Relaxed surfaces of RhAuCu6 (Cmcm)

Miller indices refer to the conventional cell with roughly a = 5.2 Å, b = 14.8 Å, c = 5.2 Å. A slab's termination, or an adsorbate's site, needn't be the most stable one. Unless it was free, the lattice is the bulk crystal's, which may come from another functional.

A (021) slab (4 Au, 24 Cu and 4 Rh atoms), relaxed in RPBE with the first 16 atoms held:
32
Lattice="5.3968 0 0 -2.6984 9.1535 0 0 0 20.8874" pbc="T T F"
Au 0.001 3.717 5.848
Au 0.001 8.273 5.825
Cu 1.372 1.431 5.996
Cu 4.026 1.431 5.996
Cu 2.699 3.706 5.99
Cu -1.382 6.01 5.979
Cu 1.383 6.01 5.979
Cu 2.699 8.293 5.985
Rh 0 0.709 8.099
Cu 2.698 0.691 8.112
Cu 1.349 2.992 8.103
Cu 4.048 2.992 8.103
Cu 0 5.293 8.094
Rh 2.698 5.275 8.107
Cu -1.397 7.569 8.103
Cu 1.397 7.569 8.103
Au 2.698 2.245 10.307
Cu 0 2.268 10.278
Cu 1.347 4.545 10.265
Cu 4.048 4.545 10.265
Au -0.001 6.844 10.287
Cu 2.697 6.823 10.267
Cu -1.404 9.126 10.27
Cu 1.403 9.126 10.27
Rh -0.001 3.818 12.375
Cu -0.001 8.447 12.435
Rh 2.697 8.384 12.374
Cu 1.308 1.513 12.487
Cu 4.086 1.513 12.487
Cu 2.696 3.855 12.46
Cu -1.396 6.078 12.456
Cu 1.393 6.077 12.455

A (021) slab with C added as an adsorbate (4 Au, 1 C, 24 Cu and 4 Rh atoms), relaxed in RPBE with the first 16 atoms held:
33
Lattice="5.3968 0 0 -2.6984 9.1535 0 0 0 20.8874" pbc="T T F"
Au 0.001 3.717 5.848
Au 0.001 8.273 5.825
Cu 1.372 1.431 5.996
Cu 4.026 1.431 5.996
Cu 2.699 3.706 5.99
Cu -1.382 6.01 5.979
Cu 1.383 6.01 5.979
Cu 2.699 8.293 5.985
Rh 0 0.709 8.099
Cu 2.698 0.691 8.112
Cu 1.349 2.992 8.103
Cu 4.048 2.992 8.103
Cu 0 5.293 8.094
Rh 2.698 5.275 8.107
Cu -1.397 7.569 8.103
Cu 1.397 7.569 8.103
Cu 2.695 6.827 10.238
Cu 1.392 9.113 10.248
Cu -0.004 2.247 10.275
Au 2.697 2.245 10.306
Cu 1.351 4.549 10.275
Cu 4.038 4.551 10.274
Au -0.004 6.833 10.343
Cu -1.402 9.117 10.251
Rh -0.007 3.808 12.364
Rh 2.687 8.457 12.442
Cu -0.008 8.553 12.4
Cu 1.304 1.556 12.509
Cu 4.078 1.557 12.512
Cu 2.692 3.814 12.469
Cu -1.334 6.023 12.574
Cu 1.328 6.024 12.572
C 2.697 7.039 13.484

A (021) slab with C added as an adsorbate (4 Au, 1 C, 24 Cu and 4 Rh atoms), relaxed in RPBE with the first 16 atoms held:
33
Lattice="5.3968 0 0 -2.6984 9.1535 0 0 0 20.8874" pbc="T T F"
Au 0.001 3.717 5.848
Au 0.001 8.273 5.825
Cu 1.372 1.431 5.996
Cu 4.026 1.431 5.996
Cu 2.699 3.706 5.99
Cu -1.382 6.01 5.979
Cu 1.383 6.01 5.979
Cu 2.699 8.293 5.985
Rh 0 0.709 8.099
Cu 2.698 0.691 8.112
Cu 1.349 2.992 8.103
Cu 4.048 2.992 8.103
Cu 0 5.293 8.094
Rh 2.698 5.275 8.107
Cu -1.397 7.569 8.103
Cu 1.397 7.569 8.103
Cu -0.002 2.237 10.26
Au 2.697 2.24 10.3
Cu 1.34 4.539 10.264
Cu 4.051 4.543 10.265
Au 0 6.836 10.297
Cu 2.697 6.813 10.314
Cu -1.394 9.12 10.262
Cu 1.39 9.12 10.261
Cu 2.694 3.856 12.418
Cu -0.003 8.522 12.428
Rh 2.693 8.457 12.37
Cu 1.303 1.556 12.495
Cu 4.085 1.557 12.496
Rh -0.006 3.856 12.479
Cu -1.41 6.21 12.602
Cu 1.406 6.204 12.596
C -0.001 5.265 13.54

A (021) slab with C added as an adsorbate (4 Au, 1 C, 24 Cu and 4 Rh atoms), relaxed in RPBE with the first 16 atoms held:
33
Lattice="5.3968 0 0 -2.6984 9.1535 0 0 0 20.8874" pbc="T T F"
Au 0.001 3.717 5.848
Au 0.001 8.273 5.825
Cu 1.372 1.431 5.996
Cu 4.026 1.431 5.996
Cu 2.699 3.706 5.99
Cu -1.382 6.01 5.979
Cu 1.383 6.01 5.979
Cu 2.699 8.293 5.985
Rh 0 0.709 8.099
Cu 2.698 0.691 8.112
Cu 1.349 2.992 8.103
Cu 4.048 2.992 8.103
Cu 0 5.293 8.094
Rh 2.698 5.275 8.107
Cu -1.397 7.569 8.103
Cu 1.397 7.569 8.103
Cu 0.043 2.213 10.217
Cu 1.294 4.519 10.243
Cu 3.993 4.586 10.236
Cu -1.355 9.127 10.236
Au 0.015 6.832 10.288
Cu 2.709 6.816 10.3
Cu 1.408 9.122 10.278
Au 2.75 2.28 10.411
Rh -0.396 3.553 12.35
Rh 2.768 8.417 12.349
Cu -0.017 8.399 12.442
Cu 1.275 1.485 12.484
Cu 2.361 3.909 12.601
Cu -1.219 6.05 12.599
Cu 1.544 6.314 12.646
Cu 3.957 1.31 12.673
C 0.539 4.833 13.141
